Relaxed structures: P-3m1 SiTe2(0001) on R-3m AgInO2(01-12)

7 cells of SiTe2(0001) on 4 of AgInO2(01-12), with [1-100] along [2-1-10]; the film is strained by −0.1% and −0.7% in the plane and +0.7% along its normal. The learned potential PET-MAD placed the film on the substrate, for up to three pairs of terminations. DFT then relaxed up to 6 Å on each side of the interface, with the rest of the substrate held and the rest of the film rigid, and the same atoms of each slab alone.

The interface (36 Ag, 36 In, 72 O, 14 Si and 28 Te atoms), relaxed in r2SCAN+rVV10:
186
Lattice="-6.5509 0 0 -3.2755 -13.1633 0 0 0 50.4" pbc="T T F"
O -6.552 -11.112 7.642
O -3.276 -11.112 7.642
O -6.552 -4.53 7.642
O -3.276 -4.53 7.642
Ag -6.55 -13.082 8.334
Ag -3.275 -13.082 8.334
In -8.189 -9.994 8.281
In -4.914 -9.994 8.281
Ag -6.55 -6.5 8.334
Ag -3.275 -6.5 8.334
In -4.914 -3.412 8.281
In -1.638 -3.412 8.281
O -6.551 -8.569 8.743
O -3.276 -8.569 8.743
O -6.551 -1.988 8.743
O -3.276 -1.988 8.743
O -8.188 -10.283 10.413
O -4.913 -10.283 10.413
O -4.913 -3.701 10.413
O -1.638 -3.701 10.413
In -6.551 -8.967 10.915
In -3.275 -8.967 10.915
In -6.551 -2.385 10.915
In -3.275 -2.385 10.915
Ag -8.186 -12.27 11
Ag -4.911 -12.27 11
Ag -4.911 -5.688 11
Ag -1.635 -5.688 11
O -8.188 -7.69 11.531
O -4.913 -7.69 11.531
O -4.913 -1.108 11.531
O -1.637 -1.108 11.531
O -6.551 -9.485 13.044
O -3.276 -9.485 13.044
O -6.551 -2.903 13.044
O -3.276 -2.903 13.044
Ag -6.551 -11.472 13.64
Ag -3.275 -11.472 13.64
In -8.189 -8.181 13.64
In -4.913 -8.181 13.64
Ag -6.551 -4.89 13.64
Ag -3.276 -4.89 13.64
In -4.913 -1.599 13.64
In -1.638 -1.599 13.64
O -6.551 -6.877 14.236
O -3.276 -6.877 14.236
O -6.551 -0.296 14.236
O -3.275 -0.296 14.236
O -8.189 -8.67 15.761
O -4.913 -8.67 15.761
O -4.913 -2.088 15.761
O -1.638 -2.088 15.761
Ag -8.189 -10.657 16.357
Ag -4.913 -10.657 16.357
In -6.551 -7.366 16.357
In -3.276 -7.366 16.357
Ag -4.913 -4.075 16.357
Ag -1.638 -4.075 16.357
In -6.551 -0.784 16.357
In -3.276 -0.784 16.357
O -8.189 -12.644 16.953
O -4.913 -12.644 16.953
O -4.913 -6.062 16.953
O -1.638 -6.062 16.953
O -6.551 -7.855 18.478
O -3.275 -7.855 18.478
O -6.551 -1.273 18.478
O -3.275 -1.273 18.478
In -8.189 -13.133 19.074
In -4.913 -13.133 19.074
Ag -6.551 -9.842 19.074
Ag -3.276 -9.842 19.074
In -4.913 -6.551 19.074
In -1.638 -6.551 19.074
Ag -6.551 -3.26 19.074
Ag -3.275 -3.26 19.074
O -6.551 -11.829 19.67
O -3.276 -11.829 19.67
O -6.551 -5.247 19.67
O -3.276 -5.247 19.67
O -8.189 -7.04 21.195
O -4.913 -7.04 21.195
O -4.913 -0.458 21.195
O -1.638 -0.458 21.195
In -6.551 -12.318 21.791
In -3.276 -12.318 21.791
Ag -8.189 -9.027 21.791
Ag -4.913 -9.027 21.791
In -6.551 -5.736 21.791
In -3.276 -5.736 21.791
Ag -4.913 -2.445 21.791
Ag -1.638 -2.445 21.791
O -8.189 -11.014 22.387
O -4.913 -11.014 22.387
O -4.913 -4.432 22.387
O -1.638 -4.432 22.387
O -6.551 -12.806 23.912
O -3.275 -12.806 23.912
O -6.551 -6.225 23.912
O -3.276 -6.225 23.912
In -8.189 -11.503 24.508
In -4.913 -11.503 24.508
Ag -6.551 -8.212 24.508
Ag -3.276 -8.212 24.508
In -4.913 -4.921 24.508
In -1.638 -4.921 24.508
Ag -6.551 -1.63 24.508
Ag -3.276 -1.63 24.508
O -6.551 -10.199 25.104
O -3.276 -10.199 25.104
O -6.551 -3.617 25.104
O -3.275 -3.617 25.104
O -8.188 -11.985 26.627
O -4.913 -11.986 26.628
O -4.914 -5.403 26.626
O -1.637 -5.409 26.627
In -6.552 -10.694 27.226
In -3.274 -10.693 27.225
Ag -8.188 -7.404 27.187
Ag -4.913 -7.397 27.173
In -6.553 -4.113 27.223
In -3.273 -4.116 27.223
Ag -4.912 -0.816 27.169
Ag -1.639 -0.819 27.18
O -4.913 -9.384 27.75
O -4.911 -2.804 27.742
O -8.188 -9.392 27.768
O -1.639 -2.808 27.76
O -6.543 -11.117 29.387
O -3.282 -11.115 29.383
O -6.543 -4.531 29.385
O -3.282 -4.535 29.382
Ag -6.562 -6.581 29.803
Ag -3.272 -6.588 29.808
Ag -3.277 -0.005 29.81
Ag 0 -0.003 29.795
In -8.186 -9.749 29.901
In -4.912 -9.721 29.871
In -1.637 -3.155 29.891
In -4.91 -3.142 29.86
O -6.547 -1.972 30.443
O -3.265 -8.559 30.467
O -6.559 -8.549 30.454
O -3.274 -1.975 30.462
Te -8.217 -11.256 32.926
Te -4.94 -5.595 32.928
Te -4.964 -13.141 32.958
Te -4.963 -9.435 33.012
Te -8.252 -7.445 32.96
Te -1.684 -3.76 33.007
Te -4.953 -1.835 33.035
Si -2.77 -9.387 34.55
Si -9.37 -13.16 34.615
Si -6.045 -11.277 34.587
Si -6.101 -7.479 34.561
Si -2.788 -5.647 34.593
Si -6.035 -3.735 34.607
Si -2.798 -1.849 34.597
Te -7.162 -13.125 36.201
Te -3.852 -11.267 36.197
Te -7.168 -9.367 36.176
Te -3.909 -7.532 36.165
Te -7.137 -5.62 36.199
Te -3.864 -3.753 36.207
Te -0.625 -1.871 36.217
Te -8.246 -11.287 39.709
Te -4.971 -9.406 39.709
Te -8.246 -7.526 39.709
Te -4.971 -5.645 39.709
Te -1.695 -3.765 39.709
Te -4.971 -1.884 39.709
Te -1.695 -0.004 39.709
Si -6.065 -11.284 41.339
Si -2.79 -9.404 41.339
Si -6.065 -7.523 41.339
Si -2.79 -5.643 41.339
Si -6.065 -3.762 41.339
Si -2.79 -1.882 41.339
Si -6.065 -0.001 41.339
Te -3.881 -11.282 42.955
Te -7.156 -9.401 42.955
Te -3.881 -7.521 42.955
Te -7.156 -5.641 42.955
Te -3.881 -3.76 42.955
Te -0.605 -1.88 42.955
Te -3.88 0.001 42.955

The strained slab of P-3m1 SiTe2(0001) alone (14 Si and 28 Te atoms), relaxed in r2SCAN+rVV10:
42
Lattice="-6.5509 0 0 -3.2755 -13.1633 0 0 0 23.04" pbc="T T F"
Te -5.001 -13.124 6.502
Te -8.277 -11.244 6.503
Te -5.001 -9.363 6.503
Te -8.277 -7.483 6.503
Te -5.001 -5.602 6.502
Te -1.726 -3.722 6.502
Te -5.001 -1.841 6.502
Si -9.364 -13.128 8.113
Si -6.089 -11.247 8.113
Si -2.813 -9.367 8.113
Si -6.089 -7.486 8.113
Si -2.813 -5.606 8.113
Si -6.089 -3.725 8.113
Si -2.813 -1.845 8.113
Te -7.176 -13.129 9.724
Te -3.901 -11.248 9.725
Te -7.176 -9.368 9.724
Te -3.901 -7.487 9.724
Te -7.176 -5.607 9.725
Te -3.901 -3.727 9.725
Te -0.625 -1.846 9.725
Te -4.998 -13.152 13.181
Te -8.274 -11.272 13.181
Te -4.998 -9.391 13.181
Te -8.274 -7.511 13.181
Te -4.998 -5.63 13.181
Te -1.723 -3.75 13.181
Te -4.998 -1.869 13.181
Si -9.369 -13.15 14.811
Si -6.093 -11.269 14.811
Si -2.818 -9.389 14.811
Si -6.093 -7.508 14.811
Si -2.818 -5.628 14.811
Si -6.093 -3.747 14.811
Si -2.818 -1.867 14.811
Te -7.184 -13.147 16.427
Te -3.908 -11.267 16.427
Te -7.184 -9.386 16.427
Te -3.908 -7.506 16.427
Te -7.184 -5.625 16.427
Te -3.908 -3.745 16.427
Te -0.633 -1.865 16.427
